Relaxed surfaces of NiGa (P213)

Miller indices refer to the conventional cell with roughly a = 4.6 Å. A slab's termination, or an adsorbate's site, needn't be the most stable one. Unless it was free, the lattice is the bulk crystal's, which may come from another functional.

A (100) slab (12 Ga and 12 Ni atoms), relaxed in PBEsol:
24
Lattice="4.5979 0 0 0 4.5979 0 0 0 26.4607" pbc="T T F"
Ga 1.548 2.812 7.129
Ni 0.711 0.513 7.266
Ga 3.046 0.666 7.755
Ni 3.901 2.947 7.983
Ni 1.664 3.916 9.324
Ga 0.689 1.577 9.425
Ni 2.94 1.639 10.241
Ga 3.882 3.89 10.204
Ni 0.657 0.649 11.624
Ga 1.59 3.015 11.67
Ga 3.014 0.719 12.493
Ni 3.947 2.954 12.561
Ni 1.648 3.942 13.899
Ga 0.715 1.58 13.968
Ni 2.956 1.65 14.837
Ga 3.889 3.882 14.791
Ni 0.641 0.66 16.219
Ga 1.583 3.007 16.256
Ga 2.988 0.722 17.036
Ni 3.963 2.98 17.136
Ni 1.602 3.95 18.478
Ga 0.747 1.633 18.705
Ni 3.01 1.786 19.195
Ga 3.847 4.084 19.332

A (210) slab (20 Ga and 20 Ni atoms), relaxed in PBEsol:
40
Lattice="4.5979 0 0 0 10.2811 0 0 0 22.8504" pbc="T T F"
Ga 0.666 8.248 6.954
Ga 1.707 0.705 7.215
Ga 3.897 2.392 7.25
Ni 1.639 3.127 7.219
Ni 0.612 5.921 7.343
Ga 2.934 5.14 7.392
Ni 2.958 7.552 7.517
Ni 3.998 10.171 7.698
Ni 1.678 9.408 9.032
Ga 0.664 4.182 9.064
Ni 0.668 1.759 9.221
Ga 1.572 6.888 9.327
Ni 2.93 3.4 9.508
Ga 3.914 8.539 9.454
Ni 3.884 6.018 9.649
Ga 3.023 1.005 9.702
Ga 0.736 0.064 11.082
Ni 1.641 5.291 11.108
Ni 0.682 7.927 11.312
Ga 1.576 2.766 11.374
Ga 3.875 4.431 11.476
Ni 2.981 9.55 11.539
Ni 3.94 1.905 11.742
Ga 3.035 7.133 11.768
Ga 0.724 6.192 13.148
Ni 1.585 1.179 13.202
Ni 0.631 3.797 13.343
Ga 1.616 8.939 13.396
Ga 3.871 0.308 13.523
Ni 2.967 5.437 13.63
Ga 2.963 3.014 13.786
Ni 3.977 8.07 13.819
Ni 1.699 7.307 15.153
Ni 0.659 9.926 15.334
Ni 2.911 1.276 15.507
Ga 0.636 2.056 15.459
Ni 3.938 4.07 15.632
Ga 1.598 4.805 15.601
Ga 4.006 6.492 15.636
Ga 2.965 9.23 15.896

A (110) slab (16 Ga and 16 Ni atoms), relaxed in PBEsol:
32
Lattice="4.5979 0 0 0 6.5024 0 0 0 26.5691" pbc="T T F"
Ga 1.669 1.341 7.055
Ga 0.597 5.338 7.583
Ni 3.974 0.907 7.733
Ni 2.896 5.021 8.299
Ni 0.683 3.142 8.467
Ga 3.027 2.73 9.054
Ni 1.667 0.681 9.343
Ga 3.897 6.5 9.897
Ga 1.554 4.835 10.226
Ga 0.702 2.244 10.832
Ni 3.915 4.179 10.851
Ni 2.946 1.66 11.512
Ni 0.681 6.5 11.825
Ni 1.658 3.943 12.457
Ga 3.02 5.921 12.465
Ga 3.899 3.244 13.073
Ga 1.6 1.633 13.496
Ni 3.957 0.934 14.113
Ga 0.721 5.458 14.104
Ni 2.98 4.879 14.744
Ni 0.647 3.216 15.057
Ni 1.616 0.698 15.718
Ga 3 2.632 15.737
Ga 3.853 0.042 16.343
Ga 1.598 4.879 16.672
Ni 3.966 4.196 17.227
Ga 0.728 2.147 17.515
Ni 2.981 1.734 18.102
Ni 0.598 6.358 18.27
Ni 1.675 3.97 18.836
Ga 2.896 6.041 18.986
Ga 3.968 3.536 19.514

A (201) slab (20 Ga and 20 Ni atoms), relaxed in PBEsol:
40
Lattice="4.5979 0 0 0 10.2811 0 0 0 25.409" pbc="T T F"
Ga 1.688 2.033 7.252
Ni 3.965 1.956 7.98
Ni 0.714 4.142 8.165
Ga 0.535 10.19 8.436
Ga 3.04 4.11 8.673
Ga 1.568 6.319 8.979
Ni 2.847 10.15 9.194
Ni 1.671 2.214 9.626
Ni 3.952 6.015 9.827
Ni 0.701 8.396 9.935
Ga 3.903 1.741 10.32
Ga 0.704 4.164 10.574
Ga 3.037 8.164 10.559
Ga 1.551 0.265 11.122
Ni 2.964 3.831 11.317
Ni 1.675 6.31 11.443
Ni 3.903 10.109 11.901
Ni 0.66 2.331 12.195
Ga 3.9 5.869 12.218
Ga 0.707 8.269 12.454
Ga 3.006 2.012 12.955
Ga 1.601 4.412 13.191
Ni 2.959 7.95 13.214
Ni 1.604 0.172 13.508
Ni 3.974 3.971 13.966
Ni 0.665 6.45 14.092
Ga 3.85 10.017 14.287
Ga 3.003 6.117 14.835
Ga 0.738 2.117 14.85
Ga 1.604 8.54 15.089
Ni 3 1.885 15.474
Ni 1.653 4.266 15.582
Ni 3.97 8.067 15.783
Ni 0.548 0.131 16.215
Ga 3.867 3.963 16.431
Ga 0.741 6.171 16.736
Ga 2.834 0.091 16.973
Ni 3.013 6.139 17.244
Ni 1.666 8.325 17.429
Ga 3.987 8.249 18.157
